Relaxed structures: amorphous Hf55Al23Si22 oxynitride with 28% N

A learned potential made each cell by melting and quenching, and DFT then relaxed it at 0 K.

A cell of the glass, with its volume free (Al9Hf20N17O44Si8), relaxed in r2SCAN+rVV10:
98
Lattice="10.7687 0 0 0 10.7687 0 0 0 10.7687" pbc="T T T"
Hf 10.19 3.704 0.04
O 8.689 5.127 0.198
Hf 9.021 7.312 0.158
Si 1.004 0.841 0.275
O 2.083 2.028 0.329
O 5.798 2.634 0.269
Hf 8.792 0.128 0.375
O 3.558 4.325 0.448
O 2.327 7.678 0.411
N 9.769 9.184 0.351
O 6.69 10.739 0.378
Hf 6.941 4.33 0.765
Si 5.164 10.525 0.89
Hf 3.901 2.366 0.999
Al 6.087 7.614 0.951
O 8.274 2.681 1.129
N 5.219 6.059 1.151
O 4.93 8.929 1.222
Hf 0.942 8.784 1.277
O 10.427 6.983 1.72
O 0.708 0.191 1.756
O 0.25 3.941 1.763
O 7.54 7.827 1.974
O 4.447 0.49 2.18
Al 0.387 5.515 2.447
N 8.503 0.273 2.534
Si 8.084 1.986 2.61
O 7.238 5.035 2.58
Hf 3.829 5.386 2.645
O 3.781 3.3 2.801
O 2.014 5.879 2.816
N 2.047 9.152 3.006
Al 7.785 9.382 2.973
O 6.576 2.073 3.237
Hf 4.059 9.148 3.293
Al 1.314 0.025 3.427
O 6.163 9.766 3.442
Hf 8.243 6.428 3.528
O 4.517 7.226 3.604
O 9.863 5.164 3.747
N 9.247 2.429 3.764
O 2.291 1.306 3.971
O 8.822 8.426 4.03
Al 9.136 0.697 4.373
Si 9.996 3.698 4.498
O 10.658 10.633 4.47
Hf 5.928 0.724 4.577
Hf 2.942 2.948 4.687
O 3.986 4.902 4.71
O 0.822 3.528 4.938
O 7.069 6.345 4.999
O 4.364 10.021 5.124
O 0.268 6.941 5.261
Hf 5.152 6.361 5.444
Hf 10.367 8.795 5.385
N 7.706 0.316 5.498
O 4.522 1.93 5.614
O 9.431 3.75 6.062
N 1.498 9.072 6.311
O 3.751 7.484 6.373
Hf 1.773 7.095 6.501
O 2.467 2.911 6.779
Hf 4.382 9.379 7.028
Hf 0.51 3.298 7.08
Al 3.709 1.729 7.247
O 5.383 5.349 7.153
N 6.257 8.363 7.214
N 9.653 9.357 7.192
Hf 7.689 10.016 7.276
O 0.793 5.331 7.492
O 0.2 1.194 7.599
Al 8.475 3.997 7.585
O 5.699 0.165 7.695
O 8.057 5.658 7.652
N 2.981 0.163 7.856
Hf 0.767 9.938 7.94
O 7.068 2.979 7.993
Al 5.62 3.964 8.182
Hf 6.635 6.67 8.36
O 4.601 2.59 8.484
N 9.827 3.38 8.631
N 1.457 7.529 8.592
Al 9.664 1.561 8.772
Si 0.428 6.152 8.907
N 8.147 0.533 9.002
O 9.785 6.89 9.189
O 3.732 8.89 9.185
Hf 6.196 1.327 9.294
O 3.774 6.358 9.421
Si 3.158 10.494 9.476
Si 2.77 7.611 9.641
N 5.95 4.966 9.676
O 0.708 5.136 10.121
O 7.064 7.583 10.213
N 1.601 10.242 10.162
N 4.36 0.496 10.365
N 10.302 1.468 10.521
Si 4.544 5.412 10.503

A cell of the glass, with its volume free (Al8Hf21N18O45Si9), relaxed in r2SCAN+rVV10:
101
Lattice="10.6582 0 0 0 10.6582 0 0 0 10.6582" pbc="T T T"
N 2.524 2.541 0.042
O 2.465 5.313 0.215
Si 7.283 6.249 0.227
Hf 4.807 8.479 0.187
Hf 7.519 0.228 0.439
Hf 9.432 8.109 0.493
N 0.836 8.843 0.642
O 10.632 6.285 0.833
O 7.345 4.81 1.021
Hf 1.94 6.89 1.133
O 1.187 0.834 1.351
O 6.789 2.282 1.384
Si 8.307 3.047 1.354
O 9.104 1.454 1.474
O 7.894 7.074 1.64
O 0.615 3.4 1.688
N 3.183 9.736 1.7
N 8.496 9.58 1.79
Si 1.444 9.936 1.833
O 4.337 1.387 1.886
O 3.935 6.858 2.021
O 5.852 8.709 1.974
O 3.821 3.781 2.126
Hf 2.307 2.451 2.315
Al 5.397 2.904 2.405
Al 7.466 8.473 2.817
Si 3.86 0.123 2.904
N 8.827 3.78 2.863
Al 3.545 5.322 2.919
O 1.773 5.899 2.908
O 5.892 4.53 3.093
Hf 7.601 5.495 3.093
O 0.463 9.787 3.127
Hf 9.396 0.183 3.218
Hf 0.202 4.625 3.222
O 9.555 6.418 3.586
Hf 4.774 7.968 3.587
N 2.669 0.873 3.883
O 6.685 7.25 3.922
O 1.901 3.577 4
N 4.94 10.09 4.02
O 10.435 1.751 4.207
O 5.428 2.406 4.16
O 2.838 8.287 4.223
O 7.883 1.196 4.309
O 8.451 9.254 4.404
N 4.008 5.444 4.68
Hf 8.739 2.993 4.938
Al 5.481 4.186 4.908
Al 1.291 1.379 5.032
Hf 6.051 0.825 5.224
Si 9.926 6.406 5.192
N 10.178 4.698 5.315
N 7.3 4.545 5.353
O 0.662 7.278 5.414
Hf 3.233 9.878 5.532
Al 2.858 3.932 5.642
Hf 2.747 6.779 5.745
O 4.608 8.056 5.861
O 1.239 10.473 5.921
Si 8.259 8.885 6.022
O 1.755 2.534 6.288
O 4.497 3.486 6.314
N 8.863 7.262 6.255
O 4.547 0.288 6.599
N 6.788 9.396 6.645
N 1.957 5.191 6.672
O 9.437 2.445 6.789
Hf 0.511 8.804 6.758
O 6.756 1.721 6.915
O 2.463 8.484 6.935
O 9.345 9.838 6.951
Hf 0.496 3.895 7.142
Hf 7.665 5.61 7.095
Si 5.64 8.207 7.13
O 6.121 6.71 7.414
Al 4.932 3.379 8.029
O 9.279 4.67 8.024
O 6.62 4.047 8.225
Hf 5.9 0.17 8.292
Hf 8.126 2.702 8.301
O 5.064 8.862 8.512
Al 9.208 10.529 8.627
O 0.549 8.573 8.746
O 4.758 1.785 8.905
O 3.745 4.27 8.884
N 7.725 0.887 9.129
O 10.505 0.907 9.124
N 0.884 3.913 9.248
O 2.511 10.371 9.512
N 8.516 6.614 9.816
Si 1.722 8.997 9.8
Si 2.511 4.043 9.863
O 8.71 9.435 9.891
Hf 9.901 5.056 9.972
O 2.907 7.885 10.133
N 9.038 3.28 10.432
Hf 3.752 0.921 10.477
O 5.85 6.844 10.523
N 5.599 10.405 10.464
Hf 0.328 2.137 10.565

A cell of the glass, with its volume free (Al9Hf21N17O46Si8), relaxed in r2SCAN+rVV10:
101
Lattice="10.6087 0 0 0 10.6087 0 0 0 10.6087" pbc="T T T"
N 7.691 1.894 0.077
Si 6.601 3.177 0.086
O 7.511 4.585 0.241
Hf 6.563 0.135 0.436
O 2.655 4.14 0.358
Hf 6.808 6.553 0.816
O 7.2 8.613 0.919
O 0.334 8.735 0.871
Al 0.975 10.443 0.878
N 0.453 5.768 1.112
O 2.741 9.916 1.14
O 5.473 2.843 1.191
O 4.868 7.858 1.309
Hf 9.314 1.719 1.502
O 8.331 10.491 1.625
O 5.123 5.417 1.928
Hf 3.933 3.793 2.045
O 0.381 3.028 2.179
Al 0.201 7.55 2.154
O 0.332 0.525 2.373
Si 0.563 4.635 2.436
O 5.438 10.606 2.352
Hf 3.907 9.192 2.724
N 7.178 6.753 2.796
N 2.994 2.167 3.038
O 8.456 2.58 2.969
Hf 7.505 9.001 2.992
Al 1.282 1.754 3.149
N 2.074 4.806 3.211
O 9.774 4.983 3.243
Al 5.33 6.641 3.213
N 9.428 8.115 3.232
O 3.613 7.168 3.405
O 1.213 7.411 3.554
O 5.6 8.503 3.905
Hf 4.624 1.307 4.042
Si 2.328 6.338 3.967
N 4.676 3.541 4.115
Hf 8.588 6.388 4.204
O 3.408 10.3 4.228
O 8.373 10.446 4.203
Al 8.952 3.56 4.344
O 7.611 4.592 4.772
O 1.082 2.023 4.946
O 5.457 6.048 4.933
Hf 2.786 3.567 4.998
Al 5.924 4.343 5.125
O 7.744 8.087 5.1
Hf 9.622 9.122 5.206
O 6.167 1.334 5.428
Al 7.872 0.923 5.518
O 9.002 2.231 5.568
O 10.2 4.339 5.579
N 2.485 5.749 5.554
O 3.597 1.761 5.935
Hf 5.928 7.72 5.892
Al 10.576 2.723 6.25
O 9.692 7.081 6.152
N 0.708 9.728 6.19
Hf 1.865 0.767 6.726
O 5.428 3.755 6.738
N 4.066 7.989 6.724
O 8.442 10.269 6.673
Si 2.993 6.697 6.892
O 1.573 3.603 6.969
Hf 0.514 5.471 7.07
O 6.826 6.115 7.175
O 5.114 10.355 7.433
N 1.531 7.238 7.532
Hf 5.177 1.901 7.56
O 6.863 8.428 7.594
Si 0.969 8.819 7.642
O 7.165 1.459 7.828
N 0.201 1.654 7.803
Al 7.008 10.166 7.811
O 3.657 5.581 7.902
Hf 8.497 7.228 7.937
Si 4.01 9.159 7.911
O 9.276 5.298 8.081
N 2.388 9.869 8.157
Hf 5.502 5.155 8.264
O 3.132 1.835 8.434
O 10.13 8.644 8.522
Hf 8.974 1.27 8.993
Hf 1.381 2.846 9.148
O 5.807 3.425 9.246
N 0.941 4.98 9.201
N 7.793 10.142 9.448
N 4.347 8.911 9.549
O 5.156 0.954 9.839
Hf 3.325 0.24 9.924
O 5.339 6.404 9.909
O 9.966 2.956 10.113
Hf 9.567 5.067 10.064
N 8.541 6.941 10.055
O 10.098 0.27 10.414
Si 4.219 7.525 10.451
O 1.728 1.308 10.561
Si 1.809 5.498 10.572
O 2.757 6.816 10.571
Hf 9.061 9 10.565

A cell of the glass, with its volume free (Al9Hf20N17O44Si8), relaxed in r2SCAN+rVV10:
98
Lattice="10.6881 0 0 0 10.6881 0 0 0 10.6881" pbc="T T T"
Hf 0.96 0.581 0.348
N 1.725 2.611 0.321
O 2.761 10.165 0.329
O 0.369 7.259 0.736
Hf 8.19 10.577 0.704
O 9.775 1.003 0.802
Al 6.252 2.234 0.861
O 2.466 5.452 0.9
Hf 3.39 3.579 0.964
N 7.038 3.949 1.02
O 3.268 7.965 1.235
Hf 0.491 5.296 1.446
O 9.599 3.983 1.528
O 4.689 2.126 1.695
N 4.941 5.302 1.714
O 5.176 9.881 1.815
N 7.344 1.207 2.043
Al 3.531 6.402 2.02
Al 10.266 8.196 2.075
O 8.762 9.274 2.13
N 0.728 9.694 2.267
Si 6.42 4.875 2.424
Hf 2.78 9.696 2.427
Hf 8.454 2.864 2.776
O 10.175 6.534 2.815
O 2.738 0.969 2.863
O 1.329 4.301 3.024
O 7.39 6.048 2.994
Si 4.094 1.756 3.218
O 10.172 1.859 3.382
O 6.572 3.652 3.549
Hf 6.502 10.483 3.508
O 3.054 6.277 3.656
O 3.797 3.256 3.786
Hf 10.048 10.491 3.874
Al 0.285 3.323 4.01
O 3.349 8.945 4.118
N 5.184 1.087 4.296
N 9.353 4.165 4.392
Hf 8.877 6.276 4.402
O 9.765 8.475 4.562
O 5.984 8.869 4.605
N 8.154 0.236 4.75
Hf 2.836 4.78 4.842
O 0.723 0.252 5.235
Si 4.517 8.781 5.241
Hf 5.613 2.91 5.343
O 1.388 3.241 5.384
N 7.631 5.425 5.949
O 4.438 7.263 5.929
Si 8.58 4.003 5.976
N 7.534 2.647 6.06
N 4.569 4.506 6.06
Al 2.058 10.201 6.138
Si 8.026 1.019 6.23
O 10.226 6.437 6.197
Al 10.408 8.18 6.179
O 1.428 8.569 6.389
N 3.844 9.651 6.52
O 2.21 5.807 6.571
Hf 5.954 6.194 6.781
Hf 0.795 2.038 6.923
O 9.492 1.191 7.027
O 9.857 3.901 7.063
O 4.721 2.096 7.159
N 2.203 0.814 7.432
Hf 2.919 7.625 7.364
O 7.002 0.396 7.45
Al 3.977 0.502 7.529
O 9.621 8.994 7.465
Hf 0.527 5.383 7.703
O 6.647 7.678 7.827
Hf 3.906 3.792 7.999
N 1.822 3.662 8.167
O 4.832 5.639 8.436
O 1.287 7.051 8.648
Al 9.186 1.614 8.726
O 4.823 0.008 9.006
Si 6.461 0.18 8.969
Si 9.681 9.31 9.019
O 0.173 1.924 9.102
O 8.257 2.961 9.174
O 3.468 8.272 9.184
O 8.753 0.019 9.296
Al 7.206 7.699 9.471
Si 1.002 3.298 9.648
O 7.543 5.842 9.662
N 0.466 9.721 9.737
N 0.04 4.709 9.891
O 8.847 8.235 9.914
O 6.699 9.517 9.936
N 4.508 3.597 10.013
O 6.704 1.253 10.175
Hf 8.695 4.373 10.343
Hf 1.703 8.217 10.281
Hf 5.654 5.345 10.37
O 5.716 7.388 10.558
Hf 4.693 9.172 10.655

A cell of the glass, with its volume free (Al8Hf21N18O45Si9), relaxed in r2SCAN+rVV10:
101
Lattice="10.7787 0 0 0 10.7787 0 0 0 10.7787" pbc="T T T"
O 3.374 9.838 0.026
O 0.904 10.639 0.056
O 0.151 8.268 0.167
Al 4.904 4.006 0.315
Hf 9.792 6.461 0.288
O 1.949 2.227 0.37
O 8.362 4.935 0.367
N 5.191 0.461 0.467
Al 8.887 3.263 0.575
Si 2.346 6.253 0.55
O 3.326 4.87 0.655
O 9.254 10.22 0.816
O 8.242 7.696 0.896
N 0.892 5.357 1.002
Si 0.001 9.677 1.028
N 7.599 1.907 1.239
Al 2.041 3.758 1.232
Hf 3.298 0.903 1.254
Hf 5.081 9.052 1.277
O 4.356 2.689 1.523
O 2.776 7.408 1.639
O 5.923 4.615 1.821
N 5.754 7.134 1.801
Al 8.106 0.208 1.968
N 6.888 9.648 1.98
O 9.821 3.314 2.115
O 9.524 6.469 2.448
N 0.585 9.587 2.584
O 3.649 9.747 2.636
Hf 6.248 2.695 2.727
Hf 7.634 7.833 2.783
Hf 0.001 5.099 2.948
Si 5.572 5.879 2.923
O 1.933 3.823 3.047
O 2.722 1.2 3.23
O 9.223 0.863 3.284
Hf 2.046 8.355 3.282
Si 9.252 2.549 3.545
O 4.231 5.434 3.72
O 5.486 1.278 3.781
O 1.482 6.395 3.778
O 8.898 9.025 3.802
N 7.812 3.329 3.985
N 6.807 6.256 4.021
Al 10.392 10.273 4.004
Al 2.618 5.093 4.154
O 10.596 2.854 4.388
Hf 4.195 10.694 4.439
Hf 1.721 2.117 4.65
O 5.53 9.247 4.732
O 9.935 5.211 4.863
O 2.759 9.125 5.022
O 0.602 0.526 5.09
Hf 7.887 5.141 5.299
Si 9.153 8.684 5.42
N 10.775 8.954 5.44
N 1.828 4.254 5.699
N 3.037 0.973 5.963
O 8.232 9.937 6.006
Si 0.172 4.822 6.094
N 8.406 7.331 6.142
Hf 6.481 8.468 6.241
Hf 1.498 9.884 6.412
O 0.365 6.251 6.813
O 7.023 4.668 6.967
O 5.55 7.05 7.139
O 6.894 1.856 7.169
O 10.117 3.92 7.154
Si 2.751 4.509 7.196
N 4.002 3.411 7.252
O 3.089 6.119 7.324
Si 3.253 1.843 7.418
O 6.203 9.837 7.606
Hf 8.043 0.348 7.705
Hf 9.577 7.452 7.938
O 1.753 2.203 8.012
Hf 5.977 3.335 7.959
O 0.866 8.182 8.067
O 9.771 1.128 8.291
Al 1.475 6.46 8.29
O 3.591 8.95 8.354
O 1.469 10.556 8.353
O 4.185 1.112 8.5
O 1.661 4.584 8.471
O 9.038 9.326 8.51
Hf 4.425 7.114 8.707
Al 10.694 4.223 8.779
O 10.573 5.956 9.212
Hf 0.596 1.334 9.348
Hf 5.013 10.263 9.254
N 8.261 7.033 9.432
N 7.154 0.263 9.645
Hf 1.891 9.048 9.661
O 5.241 5.462 9.793
N 2.491 6.968 9.816
N 6.055 2.976 10.021
O 10.163 3.104 10.054
N 5.811 8.313 10.095
Hf 7.883 9.098 10.167
Si 6.479 1.453 10.685
Hf 6.764 6.358 10.75

A cell of the glass, with its volume free (Al9Hf20N17O44Si8), relaxed in r2SCAN+rVV10:
98
Lattice="10.5293 0 0 0 10.5293 0 0 0 10.5293" pbc="T T T"
N 2.534 1.166 0.073
Al 4.04 2.124 0.612
O 9.971 2.477 0.649
O 2.492 5.924 0.58
Hf 2.365 7.978 0.674
O 3.9 3.858 0.859
N 8.26 7.407 1.137
O 1.168 9.65 1.108
O 6.764 -0.001 1.267
Hf 9.861 8.847 1.298
O 6.12 5.658 1.448
Al 2.163 4.301 1.474
Hf 8.141 1.403 1.618
Al 5.104 9.973 1.615
O 8.244 3.932 1.72
Si 9.783 3.529 1.916
Hf 2.327 0.385 2.118
O 0.244 4.765 2.051
Si 7.025 6.872 2.145
N 4.35 1.064 2.184
O 1.798 2.483 2.205
N 3.522 8.975 2.162
O 0.695 7.532 2.252
N 9.282 10.406 2.495
O 6.727 2.311 2.646
Al 6.64 4.17 2.568
O 6.008 8.142 2.641
O 9.766 2.375 3.122
Si 4.427 8.109 3.297
N 2.319 4.743 3.403
O 7.482 5.846 3.494
O 4.236 6.557 3.493
N 5.152 4.032 3.616
Si 10.094 0.762 3.692
Hf 0.68 6.185 3.67
Hf 5.142 1.976 3.917
Al 1.915 2.946 3.893
N 1.197 0.3 3.966
Si 3.905 5.051 4.021
O 4.272 9.053 4.606
O 3.334 2.364 4.772
O 10.179 8.133 4.799
O 7.623 3.519 4.875
Si 8.066 5.056 4.906
O 1.99 7.103 4.894
N 9.722 5.453 5.106
O 9.378 0.92 5.153
Hf 1.368 9.089 5.21
O 0.983 2.94 5.4
N 6.038 0.878 5.493
O 3.701 5.074 5.67
O 7.291 8.636 5.709
Hf 7.795 1.829 6.098
Hf 8.795 7.524 6.108
Hf 5.544 9.453 6.072
O 7.379 5.857 6.191
Al 0.038 4.229 6.297
O 4.808 7.276 6.581
Hf 2.913 3.183 6.655
Hf 2.769 6.592 6.775
O 0.288 9.875 6.785
Hf 0.293 1.375 6.896
O 2.398 8.644 6.902
N 9.437 2.99 6.995
O 4.802 3.529 7.341
N 1.521 4.562 7.383
N 2.371 1.393 7.477
Hf 5.648 5.766 7.472
O 8.589 0.447 7.617
O 0.874 6.854 7.668
O 7.094 2.675 7.892
O 4.833 9.566 7.946
N 9.006 8.124 8.059
Hf 0.729 8.654 8.405
O 3.77 5.794 8.495
Si 5.661 2.971 8.605
Si 8.552 9.702 8.619
Hf 3.392 0.297 8.879
O 0.052 1.713 8.907
Hf 8.917 2.947 8.977
N 6.413 6.875 9.013
O 7.044 9.615 9.221
N 9.376 4.989 9.283
Hf 0.874 5.419 9.262
Al 5.455 8.497 9.335
O 5.927 4.357 9.404
N 5.027 1.738 9.538
O 2.376 9.105 9.46
Hf 8.375 6.751 9.655
O 9.639 9.746 9.874
Al 6.355 0.506 10.076
O 0.395 7.373 10.113
O 7.737 1.663 10.169
Al 1.029 2.112 10.303
O 1.462 3.806 10.329
Hf 4.597 5.59 10.424
O 4.899 9.912 10.386
O 4.325 7.57 10.481
